Relaxed structures from a DFT study of a neutral Ga atom on In's site in clean InN(10-10)

They can include metastable forms and reference structures, such as a clean host or a free molecule. Learned potentials proposed many of the starting structures, and made any amorphous part.

A slab (GaH16In79N80), relaxed in r2SCAN+rVV10 with the first 48 atoms held:
176
Lattice="14.1508 0 0 0 11.4112 0 0 0 27.5" pbc="T T F"
H 0 5.147 6
H 3.538 5.147 6
H 7.075 5.147 6
H 10.613 5.147 6
H 0 10.852 6
H 3.538 10.852 6
H 7.075 10.852 6
H 10.613 10.852 6
H 0 2.487 6.701
H 3.538 2.487 6.701
H 7.075 2.487 6.701
H 10.613 2.487 6.701
H 0 8.193 6.701
H 3.538 8.193 6.701
H 7.075 8.193 6.701
H 10.613 8.193 6.701
In 0 0 7.658
In 3.538 0 7.658
In 7.075 0 7.658
In 10.613 0 7.658
N 0 2.165 7.658
N 3.538 2.165 7.658
N 7.075 2.165 7.658
N 10.613 2.165 7.658
In 0 5.706 7.658
In 3.538 5.706 7.658
In 7.075 5.706 7.658
In 10.613 5.706 7.658
N 0 7.87 7.658
N 3.538 7.87 7.658
N 7.075 7.87 7.658
N 10.613 7.87 7.658
In 1.769 2.853 8.68
In 5.307 2.853 8.68
In 8.844 2.853 8.68
In 12.382 2.853 8.68
N 1.769 5.018 8.68
N 5.307 5.018 8.68
N 8.844 5.018 8.68
N 12.382 5.018 8.68
In 1.769 8.558 8.68
In 5.307 8.558 8.68
In 8.844 8.558 8.68
In 12.382 8.558 8.68
N 1.769 10.723 8.68
N 5.307 10.723 8.68
N 8.844 10.723 8.68
N 12.382 10.723 8.68
N 1.766 2.14 10.702
N 5.307 2.14 10.702
N 8.847 2.14 10.702
N 12.382 2.14 10.704
In 1.767 5.672 10.72
In 5.307 5.672 10.72
In 8.846 5.672 10.72
In 12.382 5.672 10.72
N 1.767 7.846 10.703
N 5.307 7.846 10.703
N 8.846 7.846 10.703
N 12.382 7.846 10.703
In 1.768 11.377 10.721
In 5.307 11.377 10.721
In 8.845 11.377 10.721
In 12.382 11.377 10.721
In -0.001 2.83 11.741
In 3.535 2.831 11.734
In 7.078 2.831 11.734
In 10.614 2.83 11.741
In -0.001 8.537 11.739
In 3.537 8.536 11.737
In 7.076 8.536 11.737
In 10.614 8.537 11.739
N -0.001 4.993 11.754
N 3.537 4.994 11.751
N 7.077 4.994 11.751
N 10.614 4.993 11.754
N 0 10.7 11.757
N 3.537 10.699 11.754
N 7.076 10.699 11.754
N 10.613 10.7 11.757
N 3.533 2.138 13.774
N 7.08 2.138 13.774
N 10.615 2.138 13.784
N 14.149 2.138 13.784
In 3.534 5.677 13.791
In 7.079 5.677 13.791
In 10.616 5.677 13.795
In 14.148 5.677 13.795
N -0.001 7.844 13.781
N 3.536 7.844 13.778
N 7.078 7.844 13.778
N 10.614 7.844 13.781
In 0 11.383 13.799
In 3.537 11.383 13.794
In 7.076 11.383 13.794
In 10.613 11.383 13.799
In 1.768 2.831 14.799
In 5.307 2.834 14.778
In 8.845 2.831 14.799
In 12.382 2.833 14.805
N 1.766 4.993 14.811
N 5.307 4.995 14.804
N 8.847 4.993 14.811
N 12.382 4.994 14.821
In 1.769 8.54 14.795
In 5.307 8.537 14.79
In 8.845 8.54 14.795
In 12.382 8.538 14.8
N 1.77 10.702 14.82
N 5.307 10.698 14.812
N 8.843 10.702 14.82
N 12.382 10.701 14.821
N 5.307 2.128 16.818
N 1.769 7.845 16.844
N 5.307 7.842 16.839
N 8.844 7.845 16.844
N 12.382 7.839 16.848
N 1.773 2.131 16.851
N 8.841 2.131 16.851
N 12.382 2.138 16.858
In 1.763 5.674 16.865
In 5.307 5.672 16.859
In 8.85 5.674 16.865
In 12.382 5.669 16.88
In 1.773 11.37 16.88
In 5.307 11.371 16.868
In 8.84 11.37 16.88
In 12.382 11.377 16.877
In 0.007 2.851 17.833
In 3.55 2.852 17.804
In 7.063 2.852 17.804
In 10.606 2.851 17.833
In 0 8.551 17.828
In 3.54 8.55 17.826
In 7.073 8.55 17.826
In 10.613 8.551 17.828
N 0.002 5.005 17.888
N 3.533 5.003 17.858
N 7.08 5.003 17.858
N 10.611 5.005 17.888
N 0 10.706 17.887
N 3.544 10.708 17.897
N 7.069 10.708 17.897
N 10.613 10.706 17.887
N 0.032 2.125 19.925
N 10.581 2.125 19.925
N 3.667 2.157 19.92
N 6.946 2.157 19.92
N 0.008 7.823 19.921
N 3.547 7.791 19.913
N 7.066 7.791 19.913
N 10.605 7.823 19.92
In 3.551 5.633 19.987
In 7.062 5.633 19.987
In 0.009 5.662 20.014
In 10.604 5.662 20.013
In 0.006 11.379 20.004
In 3.57 11.403 20.015
In 7.043 11.403 20.015
In 10.607 11.379 20.004
Ga 5.307 3.004 20.436
In 1.837 2.985 20.67
In 8.777 2.985 20.67
In 12.382 2.988 20.672
In 1.787 8.711 20.663
In 5.307 8.7 20.661
In 8.826 8.711 20.663
In 12.382 8.706 20.672
N 5.307 4.791 20.77
N 1.782 5.006 20.934
N 8.831 5.006 20.934
N 12.382 5.011 20.93
N 1.788 10.738 20.918
N 8.825 10.738 20.918
N 12.382 10.731 20.932
N 5.307 10.705 20.966

A slab (GaH16In79N80), relaxed in r2SCAN+rVV10 with the first 48 atoms held:
176
Lattice="14.1508 0 0 0 11.4112 0 0 0 27.5" pbc="T T F"
H 0 5.147 6
H 3.538 5.147 6
H 7.075 5.147 6
H 10.613 5.147 6
H 0 10.852 6
H 3.538 10.852 6
H 7.075 10.852 6
H 10.613 10.852 6
H 0 2.487 6.701
H 3.538 2.487 6.701
H 7.075 2.487 6.701
H 10.613 2.487 6.701
H 0 8.193 6.701
H 3.538 8.193 6.701
H 7.075 8.193 6.701
H 10.613 8.193 6.701
In 0 0 7.658
In 3.538 0 7.658
In 7.075 0 7.658
In 10.613 0 7.658
N 0 2.165 7.658
N 3.538 2.165 7.658
N 7.075 2.165 7.658
N 10.613 2.165 7.658
In 0 5.706 7.658
In 3.538 5.706 7.658
In 7.075 5.706 7.658
In 10.613 5.706 7.658
N 0 7.87 7.658
N 3.538 7.87 7.658
N 7.075 7.87 7.658
N 10.613 7.87 7.658
In 1.769 2.853 8.68
In 5.307 2.853 8.68
In 8.844 2.853 8.68
In 12.382 2.853 8.68
N 1.769 5.018 8.68
N 5.307 5.018 8.68
N 8.844 5.018 8.68
N 12.382 5.018 8.68
In 1.769 8.558 8.68
In 5.307 8.558 8.68
In 8.844 8.558 8.68
In 12.382 8.558 8.68
N 1.769 10.723 8.68
N 5.307 10.723 8.68
N 8.844 10.723 8.68
N 12.382 10.723 8.68
N 1.768 2.14 10.702
N 5.307 2.14 10.702
N 8.844 2.139 10.701
N 12.382 2.139 10.701
In 1.768 5.672 10.721
In 5.307 5.672 10.721
In 8.844 5.672 10.721
In 12.382 5.672 10.721
N 1.768 7.846 10.703
N 5.307 7.846 10.703
N 8.844 7.846 10.703
N 12.382 7.846 10.703
In 1.769 11.377 10.721
In 5.307 11.377 10.721
In 8.843 11.376 10.721
In 12.384 11.376 10.721
In -0.001 2.83 11.736
In 3.538 2.831 11.735
In 7.076 2.83 11.736
In 10.613 2.831 11.734
In 0 8.536 11.739
In 3.538 8.536 11.736
In 7.075 8.537 11.739
In 10.613 8.536 11.738
N 0 4.994 11.756
N 3.538 4.994 11.753
N 7.076 4.994 11.756
N 10.613 4.994 11.755
N 0.002 10.7 11.759
N 3.538 10.699 11.755
N 7.074 10.7 11.759
N 10.613 10.698 11.751
N 3.538 2.139 13.775
N 7.077 2.137 13.776
N 10.613 2.138 13.774
N 14.149 2.137 13.776
In 0 5.678 13.797
In 3.538 5.677 13.794
In 7.076 5.678 13.797
In 10.613 5.677 13.796
N 0 7.845 13.781
N 3.538 7.843 13.777
N 7.075 7.845 13.781
N 10.613 7.844 13.78
In 0.004 11.381 13.802
In 3.538 11.384 13.796
In 7.072 11.381 13.802
In 10.613 11.383 13.79
In 1.767 2.833 14.788
In 5.308 2.833 14.788
In 8.846 2.833 14.79
In 12.38 2.833 14.79
N 1.769 4.995 14.817
N 5.306 4.995 14.817
N 8.844 4.995 14.818
N 12.382 4.995 14.818
In 1.77 8.537 14.794
In 5.305 8.537 14.794
In 8.845 8.538 14.797
In 12.382 8.538 14.797
N 1.775 10.699 14.826
N 5.3 10.699 14.826
N 8.847 10.699 14.813
N 12.38 10.699 14.813
N 1.759 2.131 16.831
N 5.316 2.131 16.831
N 8.847 2.136 16.837
N 12.379 2.136 16.837
N 1.779 7.842 16.843
N 5.297 7.842 16.843
N 8.847 7.838 16.846
N 12.379 7.838 16.846
In 1.778 5.668 16.876
In 5.298 5.668 16.876
In 8.846 5.669 16.876
In 12.38 5.669 16.876
In 1.773 11.373 16.886
In 5.302 11.373 16.886
In 8.848 11.377 16.869
In 12.378 11.377 16.869
In 3.538 2.821 17.804
In 10.613 2.843 17.826
In 7.079 2.86 17.81
In 14.147 2.86 17.81
In 0.003 8.539 17.821
In 7.073 8.539 17.821
In 3.538 8.573 17.826
In 10.613 8.56 17.824
N 0.003 5.014 17.888
N 3.538 4.975 17.887
N 7.073 5.014 17.888
N 10.613 4.998 17.89
N 7.082 10.691 17.861
N 10.613 10.713 17.893
N 14.145 10.691 17.862
N 3.537 10.742 17.952
N 3.538 1.948 19.848
N 7.094 2.116 19.886
N 10.613 2.12 19.92
N 14.133 2.116 19.886
N 0.037 7.828 19.929
N 3.538 7.792 19.9
N 7.038 7.828 19.929
N 10.613 7.833 19.914
Ga 3.538 11.38 19.874
In 3.538 5.64 20.013
In 0.031 5.658 20.021
In 7.044 5.658 20.021
In 10.613 5.676 20.006
In 0.026 11.382 19.963
In 7.049 11.382 19.963
In 10.613 11.374 20.019
In 1.803 2.9 20.628
In 5.272 2.899 20.628
In 1.809 8.773 20.621
In 5.267 8.773 20.621
In 8.841 3.012 20.668
In 12.386 3.012 20.668
In 8.829 8.698 20.667
In 12.397 8.698 20.667
N 1.918 10.809 20.718
N 5.158 10.809 20.719
N 1.784 4.92 20.918
N 5.291 4.92 20.918
N 8.837 5.035 20.936
N 12.389 5.035 20.936
N 8.812 10.724 20.92
N 12.414 10.724 20.92

A slab (GaH16In79N80), relaxed in r2SCAN+rVV10 with the first 48 atoms held:
176
Lattice="14.1508 0 0 0 11.4112 0 0 0 27.5" pbc="T T F"
H 0 5.147 6
H 3.538 5.147 6
H 7.075 5.147 6
H 10.613 5.147 6
H 0 10.852 6
H 3.538 10.852 6
H 7.075 10.852 6
H 10.613 10.852 6
H 0 2.487 6.701
H 3.538 2.487 6.701
H 7.075 2.487 6.701
H 10.613 2.487 6.701
H 0 8.193 6.701
H 3.538 8.193 6.701
H 7.075 8.193 6.701
H 10.613 8.193 6.701
In 0 0 7.658
In 3.538 0 7.658
In 7.075 0 7.658
In 10.613 0 7.658
N 0 2.165 7.658
N 3.538 2.165 7.658
N 7.075 2.165 7.658
N 10.613 2.165 7.658
In 0 5.706 7.658
In 3.538 5.706 7.658
In 7.075 5.706 7.658
In 10.613 5.706 7.658
N 0 7.87 7.658
N 3.538 7.87 7.658
N 7.075 7.87 7.658
N 10.613 7.87 7.658
In 1.769 2.853 8.68
In 5.307 2.853 8.68
In 8.844 2.853 8.68
In 12.382 2.853 8.68
N 1.769 5.018 8.68
N 5.307 5.018 8.68
N 8.844 5.018 8.68
N 12.382 5.018 8.68
In 1.769 8.558 8.68
In 5.307 8.558 8.68
In 8.844 8.558 8.68
In 12.382 8.558 8.68
N 1.769 10.723 8.68
N 5.307 10.723 8.68
N 8.844 10.723 8.68
N 12.382 10.723 8.68
N 1.769 2.141 10.702
N 5.307 2.141 10.702
N 8.839 2.142 10.707
N 12.387 2.142 10.707
In 1.768 5.671 10.72
In 5.308 5.671 10.72
In 8.843 5.671 10.721
In 12.383 5.671 10.721
N 1.768 7.845 10.702
N 5.307 7.845 10.702
N 8.843 7.846 10.702
N 12.383 7.846 10.702
In 1.769 11.378 10.719
In 5.306 11.378 10.719
In 8.843 11.379 10.72
In 12.383 11.379 10.72
In 0.006 2.83 11.748
In 3.538 2.832 11.735
In 7.069 2.83 11.748
In 10.613 2.832 11.735
In 0.001 8.538 11.737
In 3.538 8.535 11.734
In 7.075 8.538 11.737
In 10.613 8.537 11.734
N 0 4.993 11.755
N 3.538 4.995 11.75
N 7.075 4.993 11.755
N 10.613 4.994 11.752
N 0.001 10.702 11.755
N 3.538 10.697 11.75
N 7.074 10.702 11.755
N 10.613 10.7 11.751
N 0.019 2.14 13.798
N 3.538 2.129 13.768
N 7.056 2.14 13.798
N 10.613 2.14 13.778
In 0.004 5.678 13.795
In 3.538 5.683 13.789
In 7.072 5.678 13.795
In 10.613 5.678 13.793
N 0.003 7.846 13.778
N 3.538 7.85 13.777
N 7.072 7.846 13.778
N 10.613 7.844 13.775
In 0.004 11.383 13.797
In 3.538 11.376 13.79
In 7.072 11.383 13.797
In 10.613 11.383 13.791
In 1.796 2.832 14.814
In 5.279 2.832 14.814
In 8.84 2.835 14.788
In 12.386 2.835 14.788
N 1.772 4.99 14.806
N 5.303 4.99 14.806
N 8.843 4.996 14.811
N 12.383 4.996 14.811
In 1.77 8.537 14.799
In 5.306 8.537 14.799
In 8.844 8.538 14.789
In 12.383 8.538 14.789
N 1.771 10.704 14.823
N 5.305 10.704 14.823
N 8.845 10.699 14.809
N 12.382 10.699 14.809
N 8.825 2.135 16.835
N 12.401 2.135 16.835
N 1.775 7.797 16.835
N 5.3 7.797 16.835
N 8.84 7.842 16.839
N 12.386 7.842 16.839
In 1.793 0.004 16.871
In 5.282 0.004 16.871
N 1.904 2.191 16.898
N 5.171 2.191 16.898
In 1.79 5.623 16.872
In 5.286 5.623 16.872
In 8.839 5.67 16.868
In 12.387 5.67 16.868
In 8.839 11.374 16.864
In 12.387 11.374 16.864
In 0.037 2.844 17.795
In 7.038 2.844 17.795
In 10.613 2.844 17.805
Ga 3.538 2.858 17.776
In 3.538 8.54 17.795
In 0.015 8.552 17.804
In 7.06 8.552 17.804
In 10.613 8.556 17.811
N 3.538 4.826 17.857
N 0.003 4.996 17.876
N 7.072 4.996 17.876
N 10.613 4.998 17.872
N 0.018 10.713 17.86
N 3.538 10.674 17.852
N 7.057 10.713 17.86
N 10.613 10.712 17.874
N 3.538 2.154 19.666
N 7.078 2.113 19.876
N 10.613 2.124 19.895
N 14.148 2.113 19.876
N 0.011 7.831 19.898
N 3.538 7.803 19.878
N 7.064 7.831 19.898
N 10.613 7.825 19.898
In 3.538 11.409 19.929
In 3.538 5.645 19.958
In 0.007 5.675 19.996
In 7.069 5.675 19.996
In 10.613 5.67 19.992
In 0 11.375 19.984
In 7.075 11.375 19.984
In 10.613 11.381 19.995
In 1.793 2.998 20.552
In 5.282 2.998 20.552
In 8.837 3.007 20.645
In 12.39 3.007 20.645
In 1.786 8.722 20.642
In 5.29 8.722 20.642
In 8.841 8.704 20.656
In 12.386 8.704 20.656
N 1.778 5.004 20.913
N 5.298 5.004 20.913
N 8.841 5.027 20.926
N 12.385 5.027 20.926
N 1.788 10.747 20.899
N 5.287 10.747 20.899
N 8.841 10.726 20.922
N 12.385 10.726 20.922

A slab (GaH16In79N80), relaxed in r2SCAN+rVV10 with the first 48 atoms held:
176
Lattice="14.1508 0 0 0 11.4112 0 0 0 27.5" pbc="T T F"
H 0 5.147 6
H 3.538 5.147 6
H 7.075 5.147 6
H 10.613 5.147 6
H 0 10.852 6
H 3.538 10.852 6
H 7.075 10.852 6
H 10.613 10.852 6
H 0 2.487 6.701
H 3.538 2.487 6.701
H 7.075 2.487 6.701
H 10.613 2.487 6.701
H 0 8.193 6.701
H 3.538 8.193 6.701
H 7.075 8.193 6.701
H 10.613 8.193 6.701
In 0 0 7.658
In 3.538 0 7.658
In 7.075 0 7.658
In 10.613 0 7.658
N 0 2.165 7.658
N 3.538 2.165 7.658
N 7.075 2.165 7.658
N 10.613 2.165 7.658
In 0 5.706 7.658
In 3.538 5.706 7.658
In 7.075 5.706 7.658
In 10.613 5.706 7.658
N 0 7.87 7.658
N 3.538 7.87 7.658
N 7.075 7.87 7.658
N 10.613 7.87 7.658
In 1.769 2.853 8.68
In 5.307 2.853 8.68
In 8.844 2.853 8.68
In 12.382 2.853 8.68
N 1.769 5.018 8.68
N 5.307 5.018 8.68
N 8.844 5.018 8.68
N 12.382 5.018 8.68
In 1.769 8.558 8.68
In 5.307 8.558 8.68
In 8.844 8.558 8.68
In 12.382 8.558 8.68
N 1.769 10.723 8.68
N 5.307 10.723 8.68
N 8.844 10.723 8.68
N 12.382 10.723 8.68
N 1.772 2.137 10.701
N 5.307 2.14 10.701
N 8.841 2.137 10.701
N 12.382 2.139 10.701
In 1.771 5.672 10.72
In 5.307 5.671 10.719
In 8.842 5.672 10.72
In 12.382 5.671 10.719
N 1.773 7.847 10.703
N 5.307 7.845 10.7
N 8.841 7.847 10.703
N 12.382 7.845 10.701
In 1.779 11.374 10.726
In 5.307 11.377 10.723
In 8.834 11.374 10.726
In 12.382 11.377 10.719
In 0.002 2.829 11.731
In 3.539 2.83 11.737
In 7.074 2.83 11.737
In 10.611 2.829 11.731
N 0.001 4.992 11.749
N 10.612 4.992 11.749
In 0.001 8.537 11.733
In 3.541 8.536 11.739
In 7.072 8.536 11.739
In 10.612 8.537 11.732
N 0.003 10.699 11.748
N 10.61 10.699 11.748
N 3.539 4.994 11.755
N 7.074 4.994 11.754
N 3.549 10.7 11.778
N 7.064 10.7 11.778
N 0.002 2.138 13.772
N 3.536 2.132 13.773
N 7.077 2.132 13.773
N 10.611 2.138 13.772
In 0.001 5.675 13.789
In 3.55 5.675 13.796
In 7.064 5.675 13.796
In 10.612 5.675 13.789
N 0.001 7.841 13.772
N 3.553 7.848 13.781
N 7.06 7.848 13.781
N 10.612 7.841 13.772
In 0.005 11.383 13.789
In 3.555 11.38 13.826
In 7.058 11.38 13.826
In 10.608 11.383 13.789
In 1.77 2.837 14.784
In 5.307 2.79 14.803
In 8.843 2.837 14.784
In 12.382 2.831 14.784
N 1.773 4.999 14.808
N 5.307 4.954 14.813
N 8.84 4.999 14.808
N 12.382 4.992 14.806
In 1.772 8.53 14.784
In 8.842 8.53 14.784
In 12.382 8.539 14.781
In 5.307 8.574 14.807
N 1.77 10.689 14.802
N 8.843 10.689 14.803
N 12.382 10.699 14.8
N 5.307 10.75 14.951
N 5.307 1.964 16.82
N 1.771 2.128 16.826
N 8.843 2.128 16.826
N 12.382 2.133 16.831
N 1.789 7.846 16.838
N 5.307 7.812 16.82
N 8.824 7.846 16.838
N 12.382 7.842 16.829
Ga 5.307 11.384 16.834
In 1.784 5.668 16.867
In 5.307 5.658 16.857
In 8.829 5.668 16.867
In 12.382 5.671 16.861
In 1.813 11.373 16.851
In 8.8 11.372 16.851
In 12.382 11.374 16.854
In 0.005 2.848 17.801
In 3.565 2.795 17.787
In 7.049 2.795 17.787
In 10.608 2.848 17.801
In 0.006 8.553 17.8
In 3.568 8.597 17.78
In 7.045 8.597 17.78
In 10.607 8.553 17.8
N 0.023 10.709 17.846
N 10.59 10.709 17.846
N 3.684 10.764 17.763
N 6.929 10.764 17.763
N 0.005 5.004 17.867
N 3.549 4.953 17.858
N 7.064 4.953 17.858
N 10.609 5.004 17.866
N 0.002 2.122 19.888
N 3.549 2.116 19.886
N 7.064 2.116 19.886
N 10.611 2.122 19.889
N 3.546 7.824 19.856
N 7.067 7.824 19.856
N 10.615 7.822 19.889
N 14.149 7.822 19.889
In 3.579 11.374 19.922
In 7.034 11.374 19.923
In 0 5.668 19.988
In 3.541 5.667 19.963
In 7.072 5.667 19.963
In 10.613 5.668 19.988
In 0.005 11.38 19.963
In 10.608 11.38 19.963
In 1.779 2.998 20.638
In 8.834 2.999 20.638
In 1.778 8.7 20.624
In 8.835 8.699 20.624
In 12.382 8.71 20.646
In 5.307 3.014 20.655
In 12.382 2.999 20.651
In 5.306 8.693 20.652
N 1.799 10.726 20.835
N 8.814 10.725 20.835
N 1.777 5.021 20.911
N 5.307 5.036 20.922
N 8.837 5.021 20.911
N 12.382 5.02 20.924
N 5.307 10.714 20.924
N 12.382 10.734 20.897

A slab (GaH16In79N80), relaxed in r2SCAN+rVV10 with the first 48 atoms held:
176
Lattice="14.1508 0 0 0 11.4112 0 0 0 27.5" pbc="T T F"
H 0 5.147 6
H 3.538 5.147 6
H 7.075 5.147 6
H 10.613 5.147 6
H 0 10.852 6
H 3.538 10.852 6
H 7.075 10.852 6
H 10.613 10.852 6
H 0 2.487 6.701
H 3.538 2.487 6.701
H 7.075 2.487 6.701
H 10.613 2.487 6.701
H 0 8.193 6.701
H 3.538 8.193 6.701
H 7.075 8.193 6.701
H 10.613 8.193 6.701
In 0 0 7.658
In 3.538 0 7.658
In 7.075 0 7.658
In 10.613 0 7.658
N 0 2.165 7.658
N 3.538 2.165 7.658
N 7.075 2.165 7.658
N 10.613 2.165 7.658
In 0 5.706 7.658
In 3.538 5.706 7.658
In 7.075 5.706 7.658
In 10.613 5.706 7.658
N 0 7.87 7.658
N 3.538 7.87 7.658
N 7.075 7.87 7.658
N 10.613 7.87 7.658
In 1.769 2.853 8.68
In 5.307 2.853 8.68
In 8.844 2.853 8.68
In 12.382 2.853 8.68
N 1.769 5.018 8.68
N 5.307 5.018 8.68
N 8.844 5.018 8.68
N 12.382 5.018 8.68
In 1.769 8.558 8.68
In 5.307 8.558 8.68
In 8.844 8.558 8.68
In 12.382 8.558 8.68
N 1.769 10.723 8.68
N 5.307 10.723 8.68
N 8.844 10.723 8.68
N 12.382 10.723 8.68
N 1.767 2.13 10.695
N 5.308 2.131 10.695
N 8.843 2.14 10.7
N 12.383 2.14 10.7
In 1.782 5.67 10.721
In 5.294 5.67 10.721
In 8.843 5.67 10.718
In 12.383 5.67 10.718
N 8.843 7.843 10.699
N 12.383 7.843 10.699
N 1.785 7.851 10.704
N 5.29 7.851 10.704
In 1.787 11.371 10.737
In 5.289 11.371 10.737
In 8.841 11.378 10.718
In 12.386 11.378 10.718
In 0.003 2.834 11.725
In 3.538 2.781 11.745
In 7.072 2.834 11.725
In 10.613 2.829 11.73
N 0.006 4.998 11.745
N 7.07 4.998 11.746
N 10.613 4.991 11.747
In 0.004 8.529 11.727
In 7.072 8.529 11.727
In 10.613 8.538 11.728
N 0.004 10.689 11.736
N 7.071 10.689 11.736
N 10.613 10.699 11.744
N 3.538 4.949 11.75
In 3.538 8.576 11.75
N 3.538 10.754 11.887
N 3.538 1.965 13.757
N 0.004 2.131 13.76
N 7.072 2.131 13.76
N 10.613 2.135 13.77
In 0.015 5.675 13.788
In 3.538 5.665 13.776
In 7.06 5.675 13.788
In 10.613 5.678 13.785
N 0.02 7.849 13.772
N 3.538 7.815 13.756
N 7.056 7.849 13.772
N 10.613 7.846 13.768
In 0.048 11.38 13.769
Ga 3.538 11.39 13.761
In 7.028 11.38 13.769
In 10.613 11.379 13.783
N 1.914 10.754 14.701
N 5.161 10.754 14.701
In 1.795 2.785 14.757
In 5.281 2.785 14.757
In 8.838 2.831 14.771
In 12.389 2.831 14.771
N 1.78 4.951 14.79
N 5.295 4.951 14.79
N 8.839 4.995 14.795
N 12.388 4.995 14.795
In 8.836 8.538 14.772
In 12.39 8.538 14.772
In 1.799 8.578 14.754
In 5.277 8.578 14.754
N 8.816 10.702 14.78
N 12.41 10.702 14.78
N 1.776 2.129 16.815
N 5.299 2.129 16.815
N 8.842 2.135 16.818
N 12.385 2.135 16.818
In 1.773 5.668 16.833
In 5.302 5.668 16.833
N 1.774 7.844 16.793
N 5.301 7.844 16.793
N 8.843 7.839 16.818
N 12.384 7.839 16.818
In 1.802 11.374 16.797
In 5.273 11.374 16.797
In 8.836 11.377 16.837
In 12.39 11.377 16.837
In 8.843 5.67 16.851
In 12.384 5.67 16.851
In 0.008 2.848 17.786
In 7.067 2.848 17.786
In 10.613 2.847 17.791
In 3.538 2.853 17.796
In 3.538 8.544 17.792
In 0.009 8.551 17.782
In 7.066 8.551 17.782
In 10.613 8.553 17.79
N 0.028 10.707 17.814
N 7.047 10.707 17.814
N 10.613 10.708 17.837
N 0.008 5.003 17.854
N 3.538 5.007 17.859
N 7.068 5.003 17.853
N 10.613 5.001 17.858
N 3.538 10.696 17.852
N 0.004 2.119 19.872
N 3.538 2.12 19.881
N 7.072 2.118 19.872
N 10.613 2.12 19.878
N 0.006 7.824 19.871
N 3.538 7.822 19.881
N 7.07 7.824 19.871
N 10.613 7.823 19.879
In 0.012 11.376 19.942
In 7.063 11.376 19.942
In 0.004 5.669 19.973
In 3.538 5.668 19.98
In 7.071 5.669 19.973
In 10.613 5.668 19.978
In 3.538 11.377 19.963
In 10.613 11.378 19.957
In 1.769 2.999 20.646
In 5.307 2.999 20.645
In 8.841 2.998 20.636
In 12.385 2.998 20.636
In 1.77 8.709 20.641
In 5.305 8.709 20.641
In 8.841 8.706 20.629
In 12.386 8.706 20.629
N 1.769 5.02 20.917
N 5.307 5.02 20.917
N 8.841 5.019 20.908
N 12.385 5.019 20.908
N 1.769 10.731 20.903
N 5.307 10.731 20.903
N 8.835 10.73 20.874
N 12.391 10.73 20.874
